Relaxed structures from a DFT study of F2 adsorbed on fluorinated monoclinic ZrO2(-111), with 18.0 F per nm²

They can include metastable forms and reference structures, such as a clean host or a free molecule. Learned potentials proposed many of the starting structures, and made any amorphous part.

A slab (F50O48Zr36), relaxed in r2SCAN+rVV10 with the first 48 atoms held:
134
Lattice="11.9703 0 0 -4.9808 11.1149 0 0 0 28" pbc="T T F"
F 9.416 1.998 5.005
F 3.769 5.708 5.004
F -1.879 9.416 5
F 6.556 1.361 5.582
F 0.907 5.067 5.582
F 7.224 8.771 5.582
F 2.499 2.95 5.812
F 8.819 6.657 5.812
F 3.168 10.36 5.813
F -0.054 2.424 5.918
F 6.268 6.127 5.92
F 0.618 9.832 5.919
F 1.662 0.015 6.116
F 7.983 3.722 6.116
F 2.332 7.427 6.116
F 10.669 0.321 6.457
F 5.018 4.027 6.457
F -0.633 7.733 6.457
Zr 9.733 2.516 6.792
Zr 4.082 6.221 6.792
Zr -1.568 9.925 6.79
O 4.276 0.652 6.855
O -1.375 4.358 6.854
O 4.945 8.062 6.856
Zr 6.382 0.217 7.083
Zr 0.731 3.923 7.081
Zr 7.05 7.628 7.082
Zr 3.832 2.529 7.253
Zr -1.818 6.235 7.253
Zr 4.502 9.94 7.253
F 8.421 0.907 7.529
F 2.77 4.612 7.528
F -2.88 8.319 7.529
Zr 0.495 0.382 7.725
Zr 6.815 4.087 7.724
Zr 1.165 7.793 7.724
F 1.828 2.098 7.913
F 8.149 5.802 7.914
F 2.499 9.507 7.915
O 5.924 2.207 7.965
O 0.273 5.912 7.965
O 6.593 9.617 7.966
O -0.662 2.122 8.224
O 5.658 5.827 8.225
O 0.008 9.533 8.225
O 8.57 3.279 8.473
O 2.92 6.984 8.473
O -2.73 10.69 8.473
O 3.851 2.964 9.198
O -1.799 6.671 9.198
O 4.521 10.374 9.201
O 6.657 0.242 9.516
O 1.005 3.946 9.513
O 7.325 7.652 9.513
O 0.223 0.288 9.84
O 6.544 3.992 9.84
O 0.893 7.699 9.839
Zr 5.556 2.02 10.126
Zr -0.093 5.725 10.126
Zr 6.227 9.429 10.127
O 4.252 0.461 10.312
Zr -0.285 2.362 10.338
O -1.4 4.166 10.306
Zr 6.035 6.067 10.336
O 4.922 7.871 10.312
Zr 0.386 9.772 10.339
Zr 8.607 3.541 10.543
Zr 2.956 7.246 10.544
Zr -2.694 10.951 10.545
O 9.72 1.736 10.565
O 4.069 5.441 10.562
O -1.579 9.146 10.566
Zr 2.768 3.884 10.75
Zr -2.88 7.587 10.749
Zr 8.42 0.176 10.754
O 1.779 1.908 11.034
O 8.097 5.614 11.032
O 2.449 9.316 11.035
O 7.321 1.957 11.373
O 1.669 5.664 11.368
O -3.98 9.367 11.368
O 4.476 2.938 11.68
O -1.173 6.637 11.683
O 5.145 10.342 11.69
O -0.252 2.627 12.404
O 6.061 6.314 12.406
O 0.417 10.027 12.407
O 2.667 0.085 12.658
O 8.989 3.796 12.654
O 3.338 7.493 12.658
O 2.399 3.695 12.904
O -3.251 7.394 12.901
O 3.068 11.095 12.905
F 0.179 0.107 12.953
F 6.501 3.801 12.97
F 0.849 7.505 12.973
Zr 1.51 1.819 13.145
Zr 7.83 5.523 13.146
Zr 2.18 9.225 13.15
F 5.544 1.28 13.348
F 6.223 8.676 13.345
F -0.1 4.98 13.361
Zr 4.492 3.366 13.626
Zr -1.158 7.067 13.628
Zr 5.171 10.77 13.632
Zr 7.592 1.97 13.783
Zr 1.943 5.678 13.803
Zr -3.703 9.382 13.799
O 9.698 1.538 13.983
O 4.047 5.246 14.023
O -1.594 8.948 14.008
Zr -1.418 3.381 14.099
Zr 4.907 7.087 14.099
Zr -0.743 10.794 14.103
F 3.296 1.878 14.43
F -2.351 5.576 14.434
F 3.975 9.284 14.434
F 0.336 2.168 14.757
F 6.663 5.883 14.759
F 1.013 9.585 14.761
F 8.397 3.446 14.968
F 2.741 7.169 14.972
F 6.566 10.325 15.034
F -2.888 10.863 14.974
F 5.827 2.947 15.065
F 0.184 6.643 15.068
F 7.39 0.825 15.277
F 1.77 4.521 15.295
F 8.118 8.213 15.286
F 4.568 0.2 15.886
F -1.101 3.878 15.896
F 5.237 7.616 15.883
F 9.602 0.043 16.726
F 10.039 1.363 16.893

A slab (F50O48Zr36), relaxed in r2SCAN+rVV10 with the first 48 atoms held:
134
Lattice="11.9703 0 0 -4.9808 11.1149 0 0 0 28" pbc="T T F"
F 9.416 1.998 5.005
F 3.769 5.708 5.004
F -1.879 9.416 5
F 6.556 1.361 5.582
F 0.907 5.067 5.582
F 7.224 8.771 5.582
F 2.499 2.95 5.812
F 8.819 6.657 5.812
F 3.168 10.36 5.813
F -0.054 2.424 5.918
F 6.268 6.127 5.92
F 0.618 9.832 5.919
F 1.662 0.015 6.116
F 7.983 3.722 6.116
F 2.332 7.427 6.116
F 10.669 0.321 6.457
F 5.018 4.027 6.457
F -0.633 7.733 6.457
Zr 9.733 2.516 6.792
Zr 4.082 6.221 6.792
Zr -1.568 9.925 6.79
O 4.276 0.652 6.855
O -1.375 4.358 6.854
O 4.945 8.062 6.856
Zr 6.382 0.217 7.083
Zr 0.731 3.923 7.081
Zr 7.05 7.628 7.082
Zr 3.832 2.529 7.253
Zr -1.818 6.235 7.253
Zr 4.502 9.94 7.253
F 8.421 0.907 7.529
F 2.77 4.612 7.528
F -2.88 8.319 7.529
Zr 0.495 0.382 7.725
Zr 6.815 4.087 7.724
Zr 1.165 7.793 7.724
F 1.828 2.098 7.913
F 8.149 5.802 7.914
F 2.499 9.507 7.915
O 5.924 2.207 7.965
O 0.273 5.912 7.965
O 6.593 9.617 7.966
O -0.662 2.122 8.224
O 5.658 5.827 8.225
O 0.008 9.533 8.225
O 8.57 3.279 8.473
O 2.92 6.984 8.473
O -2.73 10.69 8.473
O 3.852 2.964 9.202
O -1.799 6.67 9.198
O 4.521 10.376 9.198
O 6.655 0.242 9.513
O 1.008 3.947 9.517
O 7.324 7.65 9.511
O 0.224 0.29 9.84
O 6.543 3.994 9.84
O 0.894 7.697 9.839
Zr 5.557 2.021 10.129
Zr -0.093 5.725 10.126
Zr 6.227 9.429 10.125
O 4.252 0.462 10.315
Zr -0.283 2.363 10.338
O -1.398 4.167 10.309
Zr 6.036 6.067 10.337
O 4.92 7.871 10.309
Zr 0.385 9.772 10.336
Zr 8.607 3.541 10.544
Zr 2.957 7.246 10.542
Zr -2.694 10.949 10.543
O 9.722 1.737 10.565
O 4.07 5.441 10.566
O -1.58 9.145 10.562
Zr 8.42 0.178 10.749
Zr -2.882 7.588 10.748
Zr 2.772 3.881 10.756
O 1.781 1.906 11.036
O 8.099 5.613 11.033
O 2.448 9.318 11.033
O 7.322 1.959 11.368
O 1.671 5.662 11.374
O -3.983 9.367 11.365
O 4.476 2.934 11.694
O -1.174 6.641 11.68
O 5.146 10.343 11.681
O -0.251 2.62 12.405
O 6.068 6.331 12.405
O 0.413 10.023 12.405
O 2.661 0.071 12.655
O 8.988 3.791 12.657
O 3.334 7.492 12.655
O 2.4 3.689 12.911
O -3.25 7.4 12.902
O 3.07 11.101 12.901
F 0.177 0.099 12.969
F 6.499 3.812 12.957
F 0.849 7.51 12.965
Zr 1.512 1.814 13.145
Zr 7.832 5.525 13.145
Zr 2.18 9.229 13.145
F 5.561 1.268 13.349
F -0.099 4.986 13.351
F 6.223 8.688 13.356
Zr 4.501 3.363 13.64
Zr -1.158 7.072 13.625
Zr 5.163 10.774 13.626
Zr 7.601 1.974 13.798
Zr 1.947 5.686 13.778
Zr -3.705 9.386 13.798
O 9.709 1.541 14.007
O 4.051 5.246 14.003
O -1.6 8.951 14.021
Zr -1.409 3.386 14.101
Zr 4.907 7.09 14.099
Zr -0.743 10.793 14.098
F 3.313 1.851 14.408
F -2.351 5.583 14.429
F 3.971 9.281 14.427
F 0.35 2.182 14.759
F 6.661 5.876 14.757
F 1.016 9.592 14.758
F 5.893 2.92 15.04
F 8.414 3.456 14.974
F 2.745 7.161 14.967
F -2.91 10.873 14.972
F 0.183 6.655 15.061
F 6.505 10.35 15.065
F 7.452 0.809 15.289
F 1.757 4.543 15.284
F 8.095 8.229 15.291
F 4.566 0.198 15.884
F -1.079 3.906 15.885
F 5.232 7.599 15.887
F 3.631 3.635 16.565
F 4.509 2.925 17.397

A slab (F50O48Zr36), relaxed in r2SCAN+rVV10 with the first 48 atoms held:
134
Lattice="11.9703 0 0 -4.9808 11.1149 0 0 0 28" pbc="T T F"
F 9.416 1.998 5.005
F 3.769 5.708 5.004
F -1.879 9.416 5
F 6.556 1.361 5.582
F 0.907 5.067 5.582
F 7.224 8.771 5.582
F 2.499 2.95 5.812
F 8.819 6.657 5.812
F 3.168 10.36 5.813
F -0.054 2.424 5.918
F 6.268 6.127 5.92
F 0.618 9.832 5.919
F 1.662 0.015 6.116
F 7.983 3.722 6.116
F 2.332 7.427 6.116
F 10.669 0.321 6.457
F 5.018 4.027 6.457
F -0.633 7.733 6.457
Zr 9.733 2.516 6.792
Zr 4.082 6.221 6.792
Zr -1.568 9.925 6.79
O 4.276 0.652 6.855
O -1.375 4.358 6.854
O 4.945 8.062 6.856
Zr 6.382 0.217 7.083
Zr 0.731 3.923 7.081
Zr 7.05 7.628 7.082
Zr 3.832 2.529 7.253
Zr -1.818 6.235 7.253
Zr 4.502 9.94 7.253
F 8.421 0.907 7.529
F 2.77 4.612 7.528
F -2.88 8.319 7.529
Zr 0.495 0.382 7.725
Zr 6.815 4.087 7.724
Zr 1.165 7.793 7.724
F 1.828 2.098 7.913
F 8.149 5.802 7.914
F 2.499 9.507 7.915
O 5.924 2.207 7.965
O 0.273 5.912 7.965
O 6.593 9.617 7.966
O -0.662 2.122 8.224
O 5.658 5.827 8.225
O 0.008 9.533 8.225
O 8.57 3.279 8.473
O 2.92 6.984 8.473
O -2.73 10.69 8.473
O 3.851 2.964 9.198
O -1.799 6.671 9.198
O 4.521 10.374 9.202
O 6.658 0.242 9.517
O 1.004 3.946 9.512
O 7.324 7.652 9.514
O 0.223 0.289 9.84
O 6.544 3.992 9.84
O 0.893 7.699 9.839
Zr 5.557 2.02 10.126
Zr -0.093 5.725 10.125
Zr 6.226 9.43 10.13
O 4.252 0.462 10.31
Zr -0.284 2.362 10.337
O -1.4 4.167 10.309
Zr 6.036 6.067 10.337
O 4.922 7.871 10.314
Zr 0.387 9.772 10.338
Zr 8.608 3.541 10.542
Zr 2.956 7.244 10.544
Zr -2.694 10.951 10.544
O 9.721 1.736 10.565
O 4.07 5.44 10.562
O -1.579 9.147 10.565
Zr 2.768 3.883 10.749
Zr -2.88 7.588 10.749
Zr 8.422 0.175 10.756
O 1.779 1.908 11.034
O 8.099 5.613 11.033
O 2.451 9.316 11.036
O 7.321 1.957 11.374
O 1.668 5.662 11.366
O -3.979 9.369 11.368
O 4.476 2.936 11.681
O -1.174 6.638 11.682
O 5.146 10.344 11.694
O -0.252 2.626 12.404
O 6.063 6.317 12.406
O 0.419 10.03 12.405
O 2.667 0.086 12.657
O 8.984 3.787 12.656
O 3.331 7.483 12.657
O 2.4 3.695 12.902
O -3.25 7.396 12.901
O 3.07 11.099 12.91
F 0.179 0.106 12.957
F 6.499 3.805 12.966
F 0.848 7.508 12.97
Zr 1.512 1.82 13.145
Zr 7.83 5.524 13.145
Zr 2.181 9.224 13.146
F 6.23 8.676 13.35
F 5.551 1.281 13.351
F -0.097 4.983 13.356
Zr 4.493 3.366 13.626
Zr -1.157 7.069 13.626
Zr 5.171 10.774 13.64
Zr 7.598 1.98 13.777
Zr 1.946 5.68 13.799
Zr -3.701 9.383 13.799
O 9.702 1.541 13.999
O 4.05 5.245 14.022
O -1.592 8.95 14.007
Zr -1.413 3.385 14.099
Zr 4.907 7.088 14.101
Zr -0.74 10.796 14.101
F 3.299 1.878 14.43
F -2.349 5.576 14.428
F 3.981 9.265 14.413
F 0.339 2.17 14.757
F 6.666 5.886 14.759
F 1.018 9.589 14.759
F 8.397 3.454 14.968
F 2.742 7.166 14.974
F 6.562 10.328 15.04
F -2.887 10.864 14.975
F 5.834 2.948 15.062
F 0.185 6.644 15.066
F 7.409 0.835 15.282
F 1.774 4.523 15.292
F 8.123 8.217 15.289
F 4.572 0.202 15.885
F -1.089 3.892 15.887
F 5.238 7.609 15.886
F 9.294 0 16.582
F 5.265 10.554 17.447

A slab (F50O48Zr36), relaxed in r2SCAN+rVV10 with the first 48 atoms held:
134
Lattice="11.9703 0 0 -4.9808 11.1149 0 0 0 28" pbc="T T F"
F 9.416 1.998 5.005
F 3.769 5.708 5.004
F -1.879 9.416 5
F 6.556 1.361 5.582
F 0.907 5.067 5.582
F 7.224 8.771 5.582
F 2.499 2.95 5.812
F 8.819 6.657 5.812
F 3.168 10.36 5.813
F -0.054 2.424 5.918
F 6.268 6.127 5.92
F 0.618 9.832 5.919
F 1.662 0.015 6.116
F 7.983 3.722 6.116
F 2.332 7.427 6.116
F 10.669 0.321 6.457
F 5.018 4.027 6.457
F -0.633 7.733 6.457
Zr 9.733 2.516 6.792
Zr 4.082 6.221 6.792
Zr -1.568 9.925 6.79
O 4.276 0.652 6.855
O -1.375 4.358 6.854
O 4.945 8.062 6.856
Zr 6.382 0.217 7.083
Zr 0.731 3.923 7.081
Zr 7.05 7.628 7.082
Zr 3.832 2.529 7.253
Zr -1.818 6.235 7.253
Zr 4.502 9.94 7.253
F 8.421 0.907 7.529
F 2.77 4.612 7.528
F -2.88 8.319 7.529
Zr 0.495 0.382 7.725
Zr 6.815 4.087 7.724
Zr 1.165 7.793 7.724
F 1.828 2.098 7.913
F 8.149 5.802 7.914
F 2.499 9.507 7.915
O 5.924 2.207 7.965
O 0.273 5.912 7.965
O 6.593 9.617 7.966
O -0.662 2.122 8.224
O 5.658 5.827 8.225
O 0.008 9.533 8.225
O 8.57 3.279 8.473
O 2.92 6.984 8.473
O -2.73 10.69 8.473
O 3.851 2.964 9.199
O -1.799 6.671 9.198
O 4.521 10.374 9.2
O 6.657 0.242 9.515
O 1.005 3.946 9.513
O 7.325 7.652 9.513
O 0.223 0.289 9.84
O 6.544 3.992 9.839
O 0.893 7.699 9.839
Zr 5.556 2.02 10.126
Zr -0.093 5.725 10.126
Zr 6.227 9.429 10.127
O 4.252 0.462 10.312
Zr -0.285 2.362 10.338
O -1.4 4.167 10.307
Zr 6.035 6.067 10.336
O 4.922 7.871 10.312
Zr 0.386 9.772 10.339
Zr 8.608 3.541 10.543
Zr 2.956 7.245 10.544
Zr -2.694 10.95 10.545
O 9.721 1.736 10.565
O 4.069 5.441 10.562
O -1.579 9.146 10.565
Zr -2.881 7.588 10.749
Zr 8.42 0.176 10.753
Zr 2.768 3.884 10.75
O 1.779 1.908 11.034
O 8.097 5.614 11.032
O 2.449 9.316 11.034
O 7.321 1.957 11.372
O 1.668 5.664 11.368
O -3.98 9.367 11.368
O 4.477 2.938 11.681
O -1.173 6.638 11.683
O 5.145 10.341 11.688
O -0.252 2.627 12.405
O 6.061 6.314 12.405
O 0.417 10.026 12.407
O 2.667 0.085 12.657
O 8.989 3.796 12.655
O 3.338 7.493 12.658
O 2.399 3.694 12.904
O -3.251 7.395 12.901
O 3.067 11.095 12.904
F 0.179 0.105 12.955
F 6.502 3.801 12.971
F 0.849 7.505 12.973
Zr 1.51 1.818 13.146
Zr 7.83 5.524 13.144
Zr 2.18 9.225 13.149
F 5.545 1.279 13.348
F 6.223 8.675 13.346
F -0.101 4.98 13.36
Zr 4.493 3.365 13.627
Zr -1.159 7.067 13.628
Zr 5.17 10.769 13.63
Zr 7.594 1.969 13.784
Zr 1.942 5.677 13.803
Zr -3.704 9.382 13.8
O 9.699 1.537 13.978
O 4.047 5.244 14.023
O -1.595 8.948 14.01
Zr -1.417 3.38 14.1
Zr 4.906 7.085 14.1
Zr -0.743 10.793 14.103
F 3.297 1.878 14.43
F -2.353 5.577 14.433
F 3.973 9.284 14.434
F 0.336 2.168 14.757
F 6.664 5.883 14.759
F 1.013 9.585 14.761
F 8.402 3.442 14.971
F 2.741 7.167 14.972
F 6.56 10.324 15.037
F -2.891 10.864 14.974
F 5.83 2.943 15.065
F 0.184 6.642 15.068
F 7.399 0.821 15.277
F 1.77 4.519 15.295
F 8.116 8.213 15.287
F 4.567 0.199 15.886
F -1.093 3.889 15.893
F 5.236 7.613 15.883
F 9.645 0.144 16.773
F 10.092 1.468 16.871

A slab (F50O48Zr36), relaxed in r2SCAN+rVV10 with the first 48 atoms held:
134
Lattice="11.9703 0 0 -4.9808 11.1149 0 0 0 28" pbc="T T F"
F 9.416 1.998 5.005
F 3.769 5.708 5.004
F -1.879 9.416 5
F 6.556 1.361 5.582
F 0.907 5.067 5.582
F 7.224 8.771 5.582
F 2.499 2.95 5.812
F 8.819 6.657 5.812
F 3.168 10.36 5.813
F -0.054 2.424 5.918
F 6.268 6.127 5.92
F 0.618 9.832 5.919
F 1.662 0.015 6.116
F 7.983 3.722 6.116
F 2.332 7.427 6.116
F 10.669 0.321 6.457
F 5.018 4.027 6.457
F -0.633 7.733 6.457
Zr 9.733 2.516 6.792
Zr 4.082 6.221 6.792
Zr -1.568 9.925 6.79
O 4.276 0.652 6.855
O -1.375 4.358 6.854
O 4.945 8.062 6.856
Zr 6.382 0.217 7.083
Zr 0.731 3.923 7.081
Zr 7.05 7.628 7.082
Zr 3.832 2.529 7.253
Zr -1.818 6.235 7.253
Zr 4.502 9.94 7.253
F 8.421 0.907 7.529
F 2.77 4.612 7.528
F -2.88 8.319 7.529
Zr 0.495 0.382 7.725
Zr 6.815 4.087 7.724
Zr 1.165 7.793 7.724
F 1.828 2.098 7.913
F 8.149 5.802 7.914
F 2.499 9.507 7.915
O 5.924 2.207 7.965
O 0.273 5.912 7.965
O 6.593 9.617 7.966
O -0.662 2.122 8.224
O 5.658 5.827 8.225
O 0.008 9.533 8.225
O 8.57 3.279 8.473
O 2.92 6.984 8.473
O -2.73 10.69 8.473
O 3.829 2.975 9.183
O -1.826 6.553 9.232
O 4.519 10.358 9.207
O 6.646 0.187 9.487
O 7.338 7.631 9.532
O 0.828 3.936 9.571
O 0.246 0.288 9.83
O 6.502 3.995 9.807
O 0.888 7.685 9.84
Zr 5.543 1.973 10.092
Zr 6.229 9.431 10.142
Zr -0.053 5.816 10.168
O 4.25 0.423 10.264
O 4.929 7.866 10.322
Zr 0.407 9.772 10.333
Zr -0.253 2.263 10.38
Zr 6.045 6.066 10.371
O 9.731 1.762 10.52
Zr 8.467 3.458 10.499
O -1.564 9.113 10.533
Zr -2.676 10.917 10.535
O 4.093 5.419 10.607
Zr 2.984 7.249 10.566
Zr 8.448 0.164 10.812
Zr 2.777 3.866 10.752
Zr -2.888 7.588 10.787
O -1.416 4.193 10.866
O 1.828 1.887 11.009
O 2.444 9.292 11.031
O 8.063 5.555 11.064
O 7.318 1.945 11.171
O 1.699 5.665 11.335
O -3.948 9.375 11.341
O 4.458 2.84 11.645
O -1.126 6.698 11.692
O 5.289 10.446 11.663
O 9.8 4.073 12.118
O -0.161 2.498 12.421
O 6.118 6.415 12.427
O 0.452 10.126 12.409
O 2.792 0.104 12.644
O 3.37 7.501 12.672
F 6.456 3.931 12.85
O 2.482 3.698 12.894
O -3.23 7.412 12.916
O 3.206 10.975 12.88
F 0.896 7.524 12.977
F 0.316 0.057 13.077
Zr 1.615 1.799 13.15
Zr 7.85 5.522 13.182
Zr 2.251 9.264 13.174
F 0.018 4.975 13.39
F 6.291 8.695 13.384
F 5.62 1.377 13.612
Zr 4.607 3.348 13.566
Zr -1.096 7.07 13.658
Zr 5.209 10.774 13.684
Zr 2.014 5.671 13.847
Zr -3.661 9.351 13.93
F 8.537 3.655 13.971
O 4.129 5.238 13.99
O -1.526 8.962 14.008
Zr -0.66 10.834 14.027
Zr -1.326 3.257 14.101
Zr 4.945 7.1 14.121
O 10.006 1.445 14.277
F 3.356 1.896 14.448
F -2.326 5.67 14.464
F 4.041 9.219 14.478
F 0.576 2.304 14.79
F 6.721 5.888 14.785
F 0.995 9.602 14.768
F 2.816 7.145 15.015
F -2.719 10.853 15.029
F 0.257 6.667 15.092
F 6.644 10.249 15.125
F 1.9 4.559 15.363
F 8.237 8.163 15.396
F 5.533 3.137 15.461
F 7.764 0.253 15.701
F 4.908 0.467 15.891
F -1.108 3.905 15.863
F 5.304 7.561 15.922
Zr 6.656 1.643 16.417
F 8.015 2.952 16.574
F 6.279 1.341 18.228

A slab (F50O48Zr36), relaxed in r2SCAN+rVV10 with the first 48 atoms held:
134
Lattice="11.9703 0 0 -4.9808 11.1149 0 0 0 28" pbc="T T F"
F 9.416 1.998 5.005
F 3.769 5.708 5.004
F -1.879 9.416 5
F 6.556 1.361 5.582
F 0.907 5.067 5.582
F 7.224 8.771 5.582
F 2.499 2.95 5.812
F 8.819 6.657 5.812
F 3.168 10.36 5.813
F -0.054 2.424 5.918
F 6.268 6.127 5.92
F 0.618 9.832 5.919
F 1.662 0.015 6.116
F 7.983 3.722 6.116
F 2.332 7.427 6.116
F 10.669 0.321 6.457
F 5.018 4.027 6.457
F -0.633 7.733 6.457
Zr 9.733 2.516 6.792
Zr 4.082 6.221 6.792
Zr -1.568 9.925 6.79
O 4.276 0.652 6.855
O -1.375 4.358 6.854
O 4.945 8.062 6.856
Zr 6.382 0.217 7.083
Zr 0.731 3.923 7.081
Zr 7.05 7.628 7.082
Zr 3.832 2.529 7.253
Zr -1.818 6.235 7.253
Zr 4.502 9.94 7.253
F 8.421 0.907 7.529
F 2.77 4.612 7.528
F -2.88 8.319 7.529
Zr 0.495 0.382 7.725
Zr 6.815 4.087 7.724
Zr 1.165 7.793 7.724
F 1.828 2.098 7.913
F 8.149 5.802 7.914
F 2.499 9.507 7.915
O 5.924 2.207 7.965
O 0.273 5.912 7.965
O 6.593 9.617 7.966
O -0.662 2.122 8.224
O 5.658 5.827 8.225
O 0.008 9.533 8.225
O 8.57 3.279 8.473
O 2.92 6.984 8.473
O -2.73 10.69 8.473
O 3.852 2.945 9.214
O -1.803 6.687 9.195
O 4.48 10.337 9.229
O 0.998 3.943 9.497
O 7.28 7.618 9.498
O 6.683 0.231 9.558
O 0.206 0.312 9.833
O 6.558 3.992 9.842
O 0.892 7.696 9.813
Zr -0.106 5.71 10.116
Zr 5.547 2.031 10.176
Zr 6.208 9.44 10.163
Zr 0.38 9.768 10.25
Zr -0.279 2.366 10.312
O -1.424 4.164 10.282
Zr 6.031 6.072 10.294
O 4.29 0.445 10.373
O 4.913 7.849 10.384
O 9.703 1.719 10.522
Zr 8.614 3.505 10.514
O 4.068 5.445 10.518
Zr 2.93 7.224 10.531
O -1.547 9.153 10.513
Zr -2.713 10.94 10.577
Zr 2.797 3.878 10.774
Zr -2.87 7.628 10.78
Zr 8.46 0.129 10.858
O 1.777 1.929 11.008
O 8.095 5.642 11.015
O 2.323 9.281 11.177
O -3.948 9.371 11.161
O 1.677 5.648 11.326
O 7.303 1.956 11.438
O 4.551 3.015 11.737
O -1.175 6.601 11.677
O 5.088 10.261 11.776
O -0.189 2.774 12.357
O 6.053 6.2 12.478
O 0.174 9.743 12.52
O 8.912 3.771 12.623
O 3.357 7.371 12.638
O 2.809 0.318 12.662
F 0.25 0.143 12.837
O 2.429 3.728 12.959
O -3.159 7.361 12.999
F 0.917 7.436 12.961
O 2.826 11.015 12.965
Zr 1.493 1.814 13.109
Zr 7.92 5.505 13.056
O -0.923 9.075 13.186
Zr 2.231 9.129 13.295
O 9.73 1.51 13.413
F -0.047 5.032 13.359
F 5.375 1.32 13.506
F 6.526 3.761 13.531
F 6.482 8.63 13.465
Zr -1.1 6.99 13.642
Zr 7.708 1.867 13.694
Zr 4.395 3.35 13.801
Zr 5.455 10.807 13.824
Zr 1.975 5.684 13.88
Zr 4.929 7.106 13.917
Zr -1.391 3.316 14.025
O 4.09 5.313 14.175
F 4.162 9.156 14.174
Zr -0.896 10.881 14.219
F -2.279 5.367 14.338
F 3.056 1.845 14.603
F 0.127 1.829 14.676
F -2.777 9.964 14.721
F 0.997 9.729 14.795
F 7.26 6.345 14.865
F 2.72 7.378 14.928
F 8.702 3.121 15.043
F 0.323 6.619 15.08
Zr 7.862 8.438 15.199
F 7.045 1.136 15.302
F -2.149 7.688 15.329
F 6.859 10.229 15.289
F 1.873 4.51 15.365
F 9.521 0.087 15.472
F 5.114 3.096 15.547
F -0.797 3.87 15.739
F 5.681 7.865 15.662
F -0.868 11.091 16.087
F 7.934 8.36 17.052
